Relaxed structures: P63/mmc Er(10-11) on P63/mmc SrCuAs(0001)

4 cells of Er(10-11) on 6 of SrCuAs(0001), with [1-210] along [01-10]; the film is strained by +2.9% and +0.6% in the plane and −1.3% along its normal. The learned potential PET-MAD placed the film on the substrate, for up to three pairs of terminations. DFT then relaxed up to 6 Å on each side of the interface, with the rest of the substrate held and the rest of the film rigid, and the same atoms of each slab alone.

The interface (As36Cu36Er40Sr36), relaxed in r2SCAN+rVV10:
148
Lattice="-6.363 -3.6737 0 6.363 -11.021 0 0 0 53.76" pbc="T T F"
Sr 0.06 -14.657 7.305
Sr -2.061 -10.983 7.305
Sr -4.182 -7.31 7.305
As 4.216 -9.81 8.982
Cu 2.063 -8.606 8.997
As 2.095 -6.137 8.982
Cu -0.058 -4.932 8.997
As -0.026 -2.463 8.982
Cu -2.179 -1.258 8.997
Cu 0.055 -12.213 9.135
As 0.007 -9.791 9.121
Cu -2.066 -8.54 9.135
As -2.114 -6.118 9.121
Cu -4.187 -4.866 9.135
As -4.235 -2.444 9.121
Sr 2.132 -11.014 11.166
Sr 4.231 -7.353 11.201
Sr 0.011 -7.341 11.166
Sr -2.11 -3.667 11.166
Sr 2.111 -3.68 11.201
Sr -0.011 -0.006 11.201
As 0 -12.245 13.296
Cu 0 -9.796 13.296
Cu 4.242 -9.796 13.296
As -2.121 -8.572 13.296
As 2.121 -8.572 13.296
Cu -2.121 -6.123 13.296
Cu 2.121 -6.123 13.296
As -4.242 -4.898 13.296
As 0 -4.898 13.296
Cu -4.242 -2.449 13.296
Cu 0 -2.449 13.296
As -2.121 -1.225 13.296
Sr 2.121 -11.021 15.424
Sr 0 -7.347 15.424
Sr 4.242 -7.347 15.424
Sr -2.121 -3.674 15.424
Sr 2.121 -3.674 15.424
Sr 0 0 15.424
Cu 0 -12.245 17.552
As 0 -9.796 17.552
As 4.242 -9.796 17.552
Cu -2.121 -8.572 17.552
Cu 2.121 -8.572 17.552
As -2.121 -6.123 17.552
As 2.121 -6.123 17.552
Cu -4.242 -4.898 17.552
Cu 0 -4.898 17.552
As -4.242 -2.449 17.552
As 0 -2.449 17.552
Cu -2.121 -1.225 17.552
Sr 2.121 -11.021 19.68
Sr 0 -7.347 19.68
Sr 4.242 -7.347 19.68
Sr -2.121 -3.674 19.68
Sr 2.121 -3.674 19.68
Sr 0 0 19.68
As 0 -12.245 21.808
Cu 0 -9.796 21.808
Cu 4.242 -9.796 21.808
As -2.121 -8.572 21.808
As 2.121 -8.572 21.808
Cu -2.121 -6.123 21.808
Cu 2.121 -6.123 21.808
As -4.242 -4.898 21.808
As 0 -4.898 21.808
Cu -4.242 -2.449 21.808
Cu 0 -2.449 21.808
As -2.121 -1.225 21.808
Sr 2.121 -11.021 23.936
Sr 0 -7.347 23.936
Sr 4.242 -7.347 23.936
Sr -2.121 -3.674 23.936
Sr 2.121 -3.674 23.936
Sr 0 0 23.936
Cu 0 -12.245 26.064
As 0 -9.796 26.064
As 4.242 -9.796 26.064
Cu -2.121 -8.572 26.064
Cu 2.121 -8.572 26.064
As -2.121 -6.123 26.064
As 2.121 -6.123 26.064
Cu -4.242 -4.898 26.064
Cu 0 -4.898 26.064
As -4.242 -2.449 26.064
As 0 -2.449 26.064
Cu -2.121 -1.225 26.064
Sr 2.144 -11.034 28.197
Sr 4.233 -7.364 28.213
Sr 0.006 -7.342 28.17
Sr -2.113 -3.658 28.21
Sr 2.101 -3.679 28.222
Sr -0.013 -0.014 28.247
Cu -0.037 -9.826 30.239
As -0.003 -12.261 30.279
As -2.139 -8.589 30.281
As 2.146 -8.574 30.281
Cu -2.153 -6.156 30.263
As -4.253 -4.905 30.255
As 0.015 -4.905 30.33
Cu 2.171 -6.1 30.406
Cu -4.262 -2.466 30.356
Cu 4.302 -9.773 30.458
Cu 0.055 -2.427 30.467
As -2.105 -1.217 30.487
Sr 0.001 -7.433 32.149
Sr 2.002 -10.96 32.237
Sr -2.16 -3.812 32.262
Er -3.246 -8.938 34.874
Er 4.674 -11.779 35.014
Er 1.526 -13.592 35.13
Er 2.88 -8.71 35.549
Er -0.091 -7.069 35.478
Er -4.978 -5.976 35.539
Er -0.206 -10.475 35.586
Er -1.867 -4.047 35.913
Er 2.35 -11.343 37.641
Er -0.865 -13.133 37.652
Er -2.473 -6.766 37.749
Er 0.8 -4.86 37.75
Er -2.588 -10.164 38.04
Er -4.23 -3.762 38.206
Er -0.934 -1.835 38.165
Er 0.662 -8.41 38.269
Er -0.009 -10.93 40.335
Er 3.172 -9.093 40.335
Er -4.781 -6.338 40.335
Er -1.6 -4.501 40.335
Er -0.146 -14.374 40.809
Er 3.036 -12.537 40.809
Er -1.736 -7.945 40.809
Er 1.445 -6.108 40.809
Er -2.365 -10.525 43.121
Er 0.817 -8.688 43.121
Er -3.955 -4.096 43.121
Er -0.774 -2.26 43.121
Er 0.687 -12.143 43.622
Er 3.868 -10.306 43.622
Er -4.085 -7.551 43.622
Er -0.904 -5.714 43.622
Er -1.518 -8.328 45.772
Er 1.664 -6.491 45.772
Er -6.29 -3.736 45.772
Er -3.108 -1.899 45.772
Er -1.651 -11.777 46.234
Er 1.531 -9.94 46.234
Er -3.241 -5.348 46.234
Er -0.06 -3.511 46.234

The strained slab of P63/mmc Er(10-11) alone (Er40), relaxed in r2SCAN+rVV10:
40
Lattice="-6.363 -3.6737 0 6.363 -11.021 0 0 0 25.6" pbc="T T F"
Er 1.526 -13.619 7.374
Er 4.708 -11.782 7.374
Er -3.245 -9.027 7.374
Er -0.064 -7.189 7.374
Er -0.224 -10.589 7.834
Er 2.958 -8.752 7.833
Er -4.996 -5.997 7.833
Er -1.815 -4.16 7.834
Er -0.831 -13.211 9.909
Er 2.35 -11.374 9.909
Er -2.422 -6.782 9.909
Er 0.76 -4.945 9.909
Er -2.548 -10.24 10.38
Er 0.634 -8.402 10.38
Er -4.139 -3.81 10.38
Er -0.957 -1.974 10.381
Er 0.003 -10.983 12.565
Er 3.184 -9.146 12.565
Er -4.77 -6.391 12.565
Er -1.588 -4.554 12.565
Er -0.134 -14.427 13.038
Er 3.048 -12.59 13.038
Er -1.725 -7.998 13.038
Er 1.457 -6.161 13.038
Er -2.353 -10.579 15.351
Er 0.828 -8.742 15.351
Er -3.944 -4.149 15.351
Er -0.762 -2.313 15.351
Er 0.699 -12.196 15.851
Er 3.88 -10.359 15.851
Er -4.074 -7.604 15.851
Er -0.892 -5.767 15.851
Er -1.506 -8.381 18.001
Er 1.676 -6.544 18.001
Er -6.278 -3.789 18.001
Er -3.097 -1.952 18.001
Er -1.639 -11.83 18.464
Er 1.542 -9.993 18.464
Er -3.23 -5.401 18.464
Er -0.048 -3.564 18.464
